Relaxed structures: Fm-3m LiCl(100) on Pnma LaAsTe(001)

5 cells of LiCl(100) on 2 of LaAsTe(001), with [031] along [100]; the film is strained by +4.1% and −1.7% in the plane and −0.5% along its normal. The learned potential PET-MAD placed the film on the substrate, for up to three pairs of terminations. DFT then relaxed up to 6 Å on each side of the interface, with the rest of the substrate held and the rest of the film rigid, and the same atoms of each slab alone.

The interface (20 As, 40 Cl, 20 La, 40 Li and 20 Te atoms), relaxed in r2SCAN+rVV10:
140
Lattice="0 7.8981 0 -8.3667 0 0 0 0 60.48" pbc="T T F"
Te -7.319 3.256 7.83
Te -3.135 3.256 7.83
La -5.221 5.448 8.418
La -1.038 5.448 8.418
As -5.231 0.599 9.052
As -1.048 0.599 9.052
As -7.319 7.234 9.965
As -3.136 7.234 9.965
La -7.321 2.127 11.114
La -3.137 2.127 11.114
Te -5.228 4.531 11.361
Te -1.045 4.531 11.361
Te -5.229 0.729 13.231
Te -1.046 0.729 13.231
La -7.321 6.134 13.178
La -3.138 6.134 13.178
As -7.321 3.251 14.393
As -3.138 3.251 14.393
As -5.229 4.647 15.192
As -1.046 4.647 15.192
La -5.229 1.764 16.407
La -1.046 1.764 16.407
Te -7.321 7.169 16.354
Te -3.138 7.169 16.354
Te -7.321 3.22 18.411
Te -3.138 3.22 18.411
La -5.229 5.713 18.358
La -1.046 5.713 18.358
As -5.229 0.698 19.573
As -1.046 0.698 19.573
As -7.321 7.2 20.372
As -3.138 7.2 20.372
Te -5.229 4.678 21.534
Te -1.046 4.678 21.534
La -7.321 2.185 21.587
La -3.138 2.185 21.587
La -7.321 6.134 23.538
La -3.138 6.134 23.538
Te -5.229 0.729 23.591
Te -1.046 0.729 23.591
As -7.321 3.251 24.753
As -3.138 3.251 24.753
As -5.229 4.647 25.552
As -1.046 4.647 25.552
Te -7.321 7.169 26.714
Te -3.138 7.169 26.714
La -5.229 1.764 26.767
La -1.046 1.764 26.767
Te -3.128 3.267 28.712
La -5.227 5.739 28.739
La -1.033 5.741 28.743
Te -7.316 3.234 28.779
As -5.227 0.769 29.884
As -1.015 0.771 29.887
As -7.306 7.312 30.718
As -3.121 7.275 30.691
La -3.115 2.267 31.805
Te -5.202 4.705 31.903
Te -1.026 4.722 31.926
La -7.294 2.277 31.969
Li -7.255 6.08 33.07
Li -3.159 6.159 33.155
Cl -5.008 1.098 33.714
Cl -1.206 1.299 33.704
Cl -7.155 3.249 35.01
Li -4.804 3.096 35.13
Li -0.868 4.543 35.052
Cl -3.225 4.828 35.127
Cl -8.043 6.583 35.172
Li -7.867 0.978 35.348
Cl -4.316 2.509 37.479
Li -6.838 3.46 37.648
Cl -0.925 4.141 37.632
Li -3.417 5.077 37.554
Li -8.344 6.527 37.609
Cl -2.546 7.392 37.629
Cl -7.623 1.04 37.675
Cl -5.851 5.746 37.7
Li -4.946 0.118 37.765
Li -1.834 1.803 37.796
Cl -5.082 0.228 40.171
Li -7.592 1.018 40.171
Cl -1.736 1.808 40.171
Li -4.246 2.598 40.171
Cl -6.756 3.388 40.171
Li -0.899 4.177 40.171
Cl -3.409 4.967 40.171
Li -5.919 5.757 40.171
Cl -0.062 6.547 40.171
Li -2.572 7.337 40.171
Li -5.082 0.228 42.699
Cl -7.592 1.018 42.699
Li -1.736 1.808 42.699
Cl -4.246 2.598 42.699
Li -6.756 3.388 42.699
Cl -0.899 4.177 42.699
Li -3.409 4.967 42.699
Cl -5.919 5.757 42.699
Li -0.062 6.547 42.699
Cl -2.572 7.337 42.699
Cl -5.082 0.228 45.228
Li -7.592 1.018 45.228
Cl -1.736 1.808 45.228
Li -4.246 2.598 45.228
Cl -6.756 3.388 45.228
Li -0.899 4.177 45.228
Cl -3.409 4.967 45.228
Li -5.919 5.757 45.228
Cl -0.062 6.547 45.228
Li -2.572 7.337 45.228
Li -5.082 0.228 47.756
Cl -7.592 1.018 47.756
Li -1.736 1.808 47.756
Cl -4.246 2.598 47.756
Li -6.756 3.388 47.756
Cl -0.899 4.177 47.756
Li -3.409 4.967 47.756
Cl -5.919 5.757 47.756
Li -0.062 6.547 47.756
Cl -2.572 7.337 47.756
Cl -5.084 0.227 50.258
Li -7.578 1.02 50.322
Cl -1.738 1.806 50.258
Li -4.231 2.6 50.322
Cl -6.758 3.386 50.258
Li -0.884 4.18 50.322
Cl -3.411 4.966 50.258
Li -5.905 5.759 50.322
Cl -0.064 6.545 50.258
Li -2.558 7.339 50.322
Li -5.076 0.229 52.675
Li -1.73 1.808 52.675
Li -6.75 3.388 52.675
Li -3.403 4.968 52.675
Li -0.056 6.547 52.675
Cl -7.59 1.016 52.851
Cl -4.243 2.596 52.851
Cl -0.896 4.175 52.851
Cl -5.916 5.755 52.851
Cl -2.569 7.334 52.851

The strained slab of Fm-3m LiCl(100) alone (40 Cl and 40 Li atoms), relaxed in r2SCAN+rVV10:
80
Lattice="0 7.8981 0 -8.3667 0 0 0 0 32" pbc="T T F"
Cl -5.079 0.269 7.115
Cl -1.722 1.848 7.116
Cl -6.747 3.425 7.117
Cl -3.405 5.005 7.117
Cl -0.058 6.583 7.117
Li -7.576 1.06 7.298
Li -4.251 2.648 7.3
Li -0.877 4.207 7.296
Li -5.892 5.804 7.297
Li -2.54 7.38 7.297
Li -5.06 0.27 9.633
Li -1.728 1.846 9.636
Li -6.754 3.43 9.638
Li -3.4 5.009 9.627
Li -0.039 6.584 9.628
Cl -7.585 1.058 9.705
Cl -4.237 2.639 9.704
Cl -0.892 4.217 9.704
Cl -5.915 5.796 9.705
Cl -2.57 7.377 9.704
Cl -5.076 0.27 12.204
Li -7.586 1.059 12.204
Cl -1.729 1.849 12.204
Li -4.239 2.639 12.204
Cl -6.749 3.429 12.204
Li -0.892 4.218 12.204
Cl -3.402 5.008 12.204
Li -5.912 5.798 12.204
Cl -0.056 6.588 12.204
Li -2.566 7.378 12.204
Li -5.076 0.27 14.733
Cl -7.586 1.059 14.733
Li -1.729 1.849 14.733
Cl -4.239 2.639 14.733
Li -6.749 3.429 14.733
Cl -0.892 4.218 14.733
Li -3.402 5.008 14.733
Cl -5.912 5.798 14.733
Li -0.056 6.588 14.733
Cl -2.566 7.378 14.733
Cl -5.076 0.27 17.261
Li -7.586 1.059 17.261
Cl -1.729 1.849 17.261
Li -4.239 2.639 17.261
Cl -6.749 3.429 17.261
Li -0.892 4.218 17.261
Cl -3.402 5.008 17.261
Li -5.912 5.798 17.261
Cl -0.056 6.588 17.261
Li -2.566 7.378 17.261
Li -5.076 0.27 19.79
Cl -7.586 1.059 19.79
Li -1.729 1.849 19.79
Cl -4.239 2.639 19.79
Li -6.749 3.429 19.79
Cl -0.892 4.218 19.79
Li -3.402 5.008 19.79
Cl -5.912 5.798 19.79
Li -0.056 6.588 19.79
Cl -2.566 7.378 19.79
Cl -5.078 0.268 22.291
Cl -1.731 1.848 22.291
Cl -6.751 3.427 22.291
Cl -3.404 5.007 22.291
Cl -0.058 6.587 22.291
Li -7.571 1.062 22.355
Li -4.224 2.641 22.355
Li -0.878 4.221 22.355
Li -5.898 5.801 22.355
Li -2.551 7.38 22.355
Li -5.07 0.27 24.709
Li -1.723 1.85 24.709
Li -6.743 3.429 24.709
Li -3.396 5.009 24.709
Li -0.05 6.588 24.709
Cl -7.583 1.057 24.885
Cl -4.236 2.637 24.885
Cl -0.889 4.216 24.885
Cl -5.91 5.796 24.885
Cl -2.563 7.375 24.885
